Relaxed point defects in GaAl2As3 (Cc)

Each is one defect in a periodic cell, named by the atoms that it adds and removes. Nearby atoms may have rearranged, and its site needn't be the most stable one. Unless it was free, the lattice is the bulk crystal's, which may come from another functional.

One interstitial Ga atom (Al16As24Ga9, charge +1), relaxed in r2SCAN:
49
Lattice="-5.7905 6.0193 6.5562 -5.7905 -6.0193 6.5562 8.1114 6.0193 6.5504" pbc="T T T"
Ga -1.153 -0.993 3.285
Al -1.15 2.995 3.287
As -2.297 1.001 4.143
As 1.151 3.007 4.118
Al -2.387 -2.916 6.605
Ga -2.283 0.996 6.585
Al 1.172 2.99 6.563
Al -2.39 4.916 6.602
Al 4.677 4.968 6.56
As -3.514 -0.949 7.425
As 0.006 1.002 7.408
As -3.513 2.946 7.424
As 3.472 3.008 7.386
As 0.023 4.988 7.425
As 6.969 4.995 7.383
Al -6.974 1.002 9.726
Al 3.451 3.002 9.83
Ga -3.461 -1.023 9.881
Al -0.002 1.003 9.856
Al -3.465 3.024 9.874
Ga 0.002 5.023 9.894
Al -3.497 7.022 9.851
Al 3.51 7.022 9.892
Al 0.002 9.013 9.882
As -8.139 -1.034 10.637
As -8.137 3.037 10.642
As -1.147 -1.009 10.673
As -4.61 1 10.685
As 2.306 1.001 10.662
As -1.158 3.007 10.674
As -4.637 5.016 10.67
As 2.335 5.013 10.659
As -1.187 7.021 10.657
As 2.324 9.024 10.659
Ga -6.848 1 12.353
Ga 2.284 1.003 13.116
Al -1.11 3.051 13.117
Al -4.624 5.033 13.115
Al 2.315 5.013 13.102
Ga -1.193 7.017 13.107
Al 2.318 9.028 13.102
Ga -4.39 0.997 13.245
As 1.177 3.03 13.945
As -2.323 5.01 13.933
As 1.138 7.021 13.861
As -9.314 1 13.959
As -2.128 1.001 14.004
As -5.767 3.034 13.978
Ga -2.348 5.015 16.382

One interstitial Ga atom (Al16As24Ga9, charge +2, atomic moments summing to 0.6 μB), relaxed in r2SCAN:
49
Lattice="-5.7905 6.0193 6.5562 -5.7905 -6.0193 6.5562 8.1114 6.0193 6.5504" pbc="T T T"
Ga -1.134 -0.982 3.288
Al -1.136 2.985 3.289
As -2.311 1 4.133
As 1.159 2.99 4.11
Al -2.403 -2.875 6.622
Ga -2.267 0.998 6.571
Al 1.184 2.983 6.55
Al -2.403 4.875 6.621
Al 4.677 4.97 6.556
As -3.526 -0.916 7.438
As 0.016 1.002 7.408
As -3.526 2.915 7.437
As 3.475 3.014 7.397
As 0.007 4.995 7.404
As 6.975 5.005 7.388
Al -6.976 1.003 9.697
Al 3.454 2.992 9.841
Al -3.457 7.022 9.849
Ga -3.469 -1.036 9.896
Al -0.007 1.005 9.853
Al -3.474 3.03 9.887
Ga -0.002 5.021 9.892
Al 3.492 7.023 9.891
Al -0.003 9.016 9.878
As -8.116 -1.021 10.665
As -1.152 -1.003 10.668
As -4.642 0.997 10.696
As 2.301 1.003 10.662
As -8.114 3.026 10.668
As -1.164 3.005 10.67
As -4.626 5.03 10.662
As 2.33 5.008 10.653
As -1.165 7.02 10.665
As 2.32 9.032 10.653
Ga -6.859 0.999 12.356
Ga 2.296 1.001 13.102
Al -1.11 3.049 13.114
Al -4.612 5.04 13.103
Al 2.306 5.007 13.096
Ga -1.21 7.018 13.114
Al 2.308 9.033 13.096
Ga -4.399 0.996 13.243
As 1.13 7.019 13.846
As -9.271 1 13.94
As 1.183 3.017 13.95
As -2.317 5.006 13.948
As -2.142 1 14
As -5.785 3.026 13.956
Ga -2.346 5.029 16.397

One interstitial Al atom (Al17As24Ga8, charge +3), relaxed in r2SCAN:
49
Lattice="-5.7905 6.0193 6.5562 -5.7905 -6.0193 6.5562 8.1114 6.0193 6.5504" pbc="T T T"
Ga -1.172 -0.987 3.26
As -2.32 1.003 4.063
As 1.143 3.045 4.063
Al -2.367 4.912 6.445
Al -2.365 -2.916 6.453
Ga -2.322 1.001 6.501
Al 1.214 2.909 6.485
Al 4.66 5.02 6.518
As 3.478 3.034 7.348
As 0.007 4.987 7.337
As -3.488 -0.972 7.355
As -0.017 1 7.359
As -3.489 2.974 7.356
As 6.962 4.996 7.359
Al -1.128 7.003 8.164
Al -6.957 -3.028 9.808
Ga -3.459 -0.995 9.8
Al -6.953 1.005 9.801
Al 0.024 1.003 9.807
Al -3.461 3 9.797
Al 3.486 3.011 9.806
Al 3.485 7.029 9.803
Ga 0.063 4.916 9.899
Al -3.565 7.022 9.863
As -8.1 -1.005 10.586
As -1.164 -0.97 10.632
As -4.636 1.001 10.583
As 2.339 1.001 10.599
As -8.104 3.01 10.594
As -1.17 2.974 10.635
As -4.645 4.98 10.622
As 2.359 5.021 10.631
As -1.16 7.03 10.623
As 2.348 9.027 10.631
Ga -4.505 0.99 12.995
Ga 2.166 0.997 13.019
Al -4.581 5.105 13.045
Al -1.126 3.001 13.078
Al 2.322 5.011 13.075
Al 2.326 9.032 13.073
Ga -1.144 7.018 13.271
As -9.247 0.997 13.899
As -2.269 1.001 13.917
As -5.787 3.019 13.902
As 1.175 3.023 13.912
As -2.312 4.984 13.903
As 1.19 7.022 13.897
Al -5.734 3.102 16.436
Ga -2.307 5.01 16.368

One interstitial Al atom (Al17As24Ga8, charge +2, atomic moments summing to 0.5 μB), relaxed in r2SCAN:
49
Lattice="-5.7905 6.0193 6.5562 -5.7905 -6.0193 6.5562 8.1114 6.0193 6.5504" pbc="T T T"
Ga -1.176 -0.997 3.246
As -2.323 1.001 4.059
As 1.135 3.034 4.055
Al -2.349 -2.939 6.473
Ga -2.328 1 6.5
Al 1.22 2.915 6.486
Al -2.351 4.934 6.463
Al 4.647 5.002 6.522
As -0.027 0.999 7.342
As 0.038 4.972 7.331
As 6.938 4.991 7.346
As -3.484 -0.984 7.352
As -3.485 2.986 7.354
As 3.486 3.013 7.353
Al -1.139 7.006 8.158
Al -6.967 -3.019 9.798
Ga -3.459 -1.004 9.8
Al -6.938 1.004 9.819
Al 0.004 1.005 9.79
Al -3.462 3.01 9.796
Al 3.481 2.998 9.806
Al -3.545 7.027 9.839
Al 3.48 7.026 9.804
Ga 0.063 4.931 9.891
As -8.106 -1.001 10.598
As -1.163 -0.978 10.634
As -4.616 1.002 10.596
As 2.303 1.003 10.589
As -8.106 3.006 10.606
As -1.17 2.984 10.637
As -4.647 4.996 10.608
As 2.36 5.013 10.64
As 2.344 9.028 10.637
As -1.158 7.031 10.66
Ga -4.497 0.996 13.011
Ga 2.173 0.998 13.023
Al -4.574 5.1 13.04
Al -1.14 3.014 13.082
Al 2.323 5.004 13.088
Al 2.327 9.036 13.084
Ga -1.101 7.013 13.238
As -9.304 0.997 13.877
As -2.262 0.998 13.915
As -5.755 3.041 13.895
As 1.147 3.028 13.903
As -2.307 5 13.91
As 1.222 7.021 13.927
Al -5.738 3.088 16.428
Ga -2.32 5.022 16.368

As in place of one Al atom (Al15As25Ga8, charge +2), loosely relaxed in r2SCAN:
48
Lattice="-5.7905 6.0193 6.5562 -5.7905 -6.0193 6.5562 8.1114 6.0193 6.5504" pbc="T T T"
Ga -1.2 -0.981 3.261
Al -1.195 2.99 3.26
As -2.336 1.005 4.097
As 1.162 3.058 4.104
Ga -2.303 1 6.547
Al 4.627 5.015 6.548
Al -2.287 -2.952 6.56
Al 1.187 2.983 6.603
Al -2.294 4.952 6.562
As -3.489 -0.986 7.346
As 0.011 5.01 7.342
As 0.003 1.001 7.384
As -3.491 2.986 7.354
As 3.486 3.013 7.385
As 6.936 4.997 7.371
Ga -3.41 -0.95 9.78
Al -6.969 1.003 9.814
Al 0.04 1.004 9.843
Al -3.419 2.953 9.783
Al 3.477 3.014 9.842
Ga 0.009 4.946 9.79
As -3.48 7.026 9.826
Al 3.46 7.023 9.809
As -4.658 0.998 10.648
As 2.306 5.027 10.648
As -1.134 7.013 10.641
As 2.298 9.012 10.65
As -8.105 -1 10.67
As -1.139 -0.991 10.651
As 2.352 0.999 10.682
As -8.108 3.005 10.667
As -1.151 2.989 10.656
As -4.63 4.972 10.657
Ga -4.614 0.997 13.107
Ga 2.248 1.002 13.139
Al -1.16 3.006 13.108
Al 2.301 5.017 13.095
Al 2.306 9.023 13.097
Al -4.607 5.039 13.156
Ga -1.176 7.017 13.159
As -9.263 1.001 13.908
As -2.309 1 13.917
As -5.777 3.01 13.898
As 1.145 3.027 13.932
As -2.306 5.006 13.94
As 1.156 7.02 13.913
Al -5.782 3.062 16.34
Ga -2.316 5.002 16.402

Ga in place of one As atom (Al16As23Ga9, charge -2), relaxed in r2SCAN:
48
Lattice="-5.7905 6.0193 6.5562 -5.7905 -6.0193 6.5562 8.1114 6.0193 6.5504" pbc="T T T"
Ga -1.154 -0.997 3.286
As -2.298 1.023 4.09
As 1.153 3.029 4.123
Al -5.755 -1.002 6.543
Ga -5.766 -4.995 6.569
Al -2.315 -2.947 6.561
Ga -2.348 0.873 6.596
Al -5.76 2.993 6.566
Al 1.154 3.011 6.559
Al -2.357 5.011 6.554
Al 4.68 5.018 6.56
Ga -3.508 -1.037 7.35
As -0.028 5.022 7.345
As 0.024 1.021 7.383
As -3.448 2.991 7.357
As 3.466 3.041 7.377
As 6.991 5.013 7.372
Ga -3.462 -1.002 9.715
Al -6.933 -3.018 9.807
Al -6.93 1.005 9.8
Al 0.005 0.991 9.829
Al -3.491 2.989 9.812
Al 3.497 3.026 9.835
Ga -0.011 5.021 9.8
Al 3.5 7.014 9.829
Al -3.496 7.052 9.82
As -8.097 -1.003 10.643
As 2.326 1.016 10.648
As -8.086 2.987 10.637
As -1.17 3.006 10.643
As 2.293 5.021 10.623
As -1.173 7.034 10.641
As -1.147 -0.999 10.686
As -4.631 0.987 10.671
As -4.614 5.018 10.657
As 2.326 9.022 10.651
Ga -4.629 1.013 13.114
Al -1.163 2.997 13.102
Al -4.64 5.022 13.121
Ga -1.169 7.049 13.112
As -9.236 1.016 13.919
As -2.307 0.988 13.929
As -5.774 2.998 13.94
As 1.132 3.019 13.9
As -2.316 5.017 13.915
As 1.14 7.015 13.894
Al -5.786 3.029 16.392
Ga -2.305 5.019 16.381

Ga in place of one As atom (Al16As23Ga9, charge -1, atomic moments summing to 0.5 μB), loosely relaxed in r2SCAN:
48
Lattice="-5.7905 6.0193 6.5562 -5.7905 -6.0193 6.5562 8.1114 6.0193 6.5504" pbc="T T T"
Ga -1.16 -0.99 3.278
As -2.304 1.031 4.078
As 1.151 3.012 4.136
Al -2.365 -3.02 6.504
Ga -5.771 -5.031 6.552
Ga -2.377 0.95 6.562
Al -5.76 3.014 6.552
Al 1.157 2.995 6.57
Al -2.321 5.009 6.556
Al 4.646 5.021 6.556
Ga -3.396 -1.023 7.409
As -0.004 1.011 7.382
As -3.458 3.025 7.366
As 3.485 3.008 7.363
As 0.006 5.021 7.364
As 6.963 5.009 7.364
Al -6.927 -3.014 9.824
Ga -3.533 -0.987 9.791
Al -6.924 0.998 9.809
Al -0.01 0.989 9.828
Al -3.482 3.004 9.821
Al 3.499 2.998 9.813
Ga -0.001 5.022 9.822
Al -3.485 7.045 9.826
Al 3.501 7.038 9.819
As -8.091 -1.003 10.646
As 2.318 1.003 10.638
As -8.09 2.983 10.606
As -1.159 3.011 10.647
As 2.34 5.016 10.608
As -1.159 7.031 10.645
As 2.314 9.033 10.641
As -1.179 -0.994 10.674
As -4.641 1.019 10.694
As -4.623 5.023 10.651
Ga -4.648 1.04 13.135
Al -1.147 3.012 13.1
Al -4.646 5.028 13.112
Al 2.333 4.984 13.058
Ga -1.141 7.02 13.107
As -9.251 0.98 13.924
As -2.308 1.013 13.925
As -5.821 3.031 13.939
As 1.175 3.004 13.913
As -2.31 5.015 13.921
As 1.204 6.999 13.9
Al -5.805 3.038 16.392
Ga -2.301 5.017 16.385

Al in place of one As atom (Al17As23Ga8, charge -1, atomic moments summing to 0.4 μB), relaxed in r2SCAN:
48
Lattice="-5.7905 6.0193 6.5562 -5.7905 -6.0193 6.5562 8.1114 6.0193 6.5504" pbc="T T T"
Ga -1.15 -0.988 3.287
As -2.297 1.039 4.069
As 1.154 3.012 4.147
Ga -2.368 0.982 6.547
Al -2.325 5.009 6.55
Ga -5.773 -5.036 6.55
Al -5.76 3.014 6.552
Al 1.156 2.993 6.577
Al 4.656 5.021 6.578
Al -3.417 -1.004 7.425
As -0.005 1.015 7.39
As -3.461 3.036 7.369
As 3.485 3.007 7.363
As -0.002 5.022 7.352
As 6.971 5.007 7.377
Al -6.918 -3.006 9.818
Ga -3.496 -0.987 9.836
Al -6.913 0.988 9.801
Al -0.01 0.989 9.835
Al -3.482 3.002 9.825
Al 3.501 2.992 9.808
Ga -0.01 5.02 9.802
Al -3.485 7.047 9.833
Al 3.505 7.045 9.817
As -8.092 -1.003 10.641
As 2.319 1.003 10.638
As -8.084 2.977 10.592
As -1.159 3.013 10.646
As 2.331 5.016 10.571
As -1.158 7.028 10.643
As 2.315 9.034 10.642
As -1.157 -0.994 10.706
As -4.638 1.018 10.705
As -4.618 5.022 10.66
Al -8.147 2.96 13.042
Al 2.276 4.974 13.002
Ga -4.65 1.045 13.143
Al -1.155 3.011 13.097
Al -4.649 5.032 13.118
Ga -1.146 7.022 13.104
As -9.256 0.968 13.93
As -2.308 1.016 13.927
As -5.825 3.035 13.948
As 1.165 2.995 13.907
As -2.312 5.016 13.92
As 1.2 6.996 13.891
Al -5.805 3.038 16.4
Ga -2.301 5.018 16.381

As in place of one Ga atom (Al32As49Ga15, charge +2), relaxed in r2SCAN:
96
Lattice="-13.9019 0 0.0059 4.6301 0 -13.1096 -4.6359 -12.0385 -6.5518" pbc="T T T"
As -11.559 -11.035 -18.821
As -4.656 -11.034 -18.829
Al -4.658 -11.034 -16.371
Al -8.114 -9.025 -16.379
Ga -11.574 -7.005 -16.378
Ga -4.635 -7.031 -16.381
Al -11.61 -11.033 -16.31
Al -1.142 -9.055 -16.32
As -9.266 -11.036 -15.572
As -5.802 -9.028 -15.557
As -9.263 -7.019 -15.561
As -2.314 -7.035 -15.573
As -5.789 -5.024 -15.57
As 1.154 -5.014 -15.573
As -2.338 -11.035 -15.547
As -12.733 -9.011 -15.544
Ga -9.279 -11.039 -13.096
Ga -2.31 -11.038 -13.083
Al -12.737 -9.021 -13.085
Al -5.796 -9.023 -13.102
Al -9.273 -7.008 -13.106
Al -2.313 -7.031 -13.104
Ga -5.768 -5.037 -13.115
Ga 1.159 -5.012 -13.119
Al -9.219 -3.037 -13.137
Al -2.315 -2.999 -13.116
Al -5.792 -1.062 -13.137
Al 1.1 -0.979 -13.144
As -13.892 -11.034 -12.282
As -6.941 -11.034 -12.283
As -10.423 -9.019 -12.285
As -3.482 -9.037 -12.274
As -6.954 -7.02 -12.293
As 0.003 -7.015 -12.295
As -10.429 -4.991 -12.281
As -3.453 -5.015 -12.297
As -6.938 -3.033 -12.279
As 0.011 -3 -12.288
As -3.49 -0.996 -12.287
As 3.465 -1.013 -12.282
Al -13.897 -11.032 -9.833
Al -7.03 -11.033 -9.83
Al -10.442 -9.023 -9.835
Al -3.442 -8.972 -9.823
Ga -13.889 -6.997 -9.837
Ga -6.952 -7.004 -9.841
Al -10.426 -5.007 -9.825
Al -3.463 -5 -9.844
Al -6.938 -3.023 -9.823
Al 0.002 -2.995 -9.833
Ga -10.406 -0.976 -9.759
Ga -3.476 -1.009 -9.826
As -4.639 -11.039 -9.054
As -11.586 -11.034 -9.015
As -15.041 -9.02 -9.019
As -8.121 -9.011 -9.023
As -11.579 -7.014 -9.011
As -4.633 -7.001 -9.024
As -8.112 -5.014 -9.01
As -1.15 -5.004 -9.023
As -11.582 -2.997 -9.014
As -4.63 -3.014 -9.008
As -8.092 -1.018 -8.991
As -1.162 -1.002 -9.004
Ga -11.602 -11.036 -6.562
As -4.625 -11.036 -6.565
Al -8.161 -9.05 -6.586
Al -15.053 -8.969 -6.582
Al -11.587 -7.032 -6.559
Al -4.59 -6.993 -6.586
Ga -8.106 -5.027 -6.556
Ga -1.132 -5.002 -6.568
Al -4.628 -3.023 -6.554
Al -11.571 -3.002 -6.545
Al -8.11 -1.011 -6.531
Al -1.167 -1.009 -6.549
As -12.756 -9.036 -5.727
As -5.801 -9.019 -5.723
As -9.259 -7.033 -5.731
As -2.304 -7 -5.733
As -12.72 -5.016 -5.74
As -5.792 -5.038 -5.728
As -9.26 -3.019 -5.731
As -2.314 -3.015 -5.738
As -5.789 -1.015 -5.738
As 1.153 -0.998 -5.73
Al -12.73 -5.03 -3.287
Al -5.792 -5.023 -3.273
Al -9.252 -3.031 -3.28
Al -2.317 -3.02 -3.289
Ga -12.705 -1.065 -3.27
Ga -5.807 -1.006 -3.285
As -13.903 -3.032 -2.465
As -6.945 -3.016 -2.458
As -10.401 -1.01 -2.466
As -3.483 -1.018 -2.471
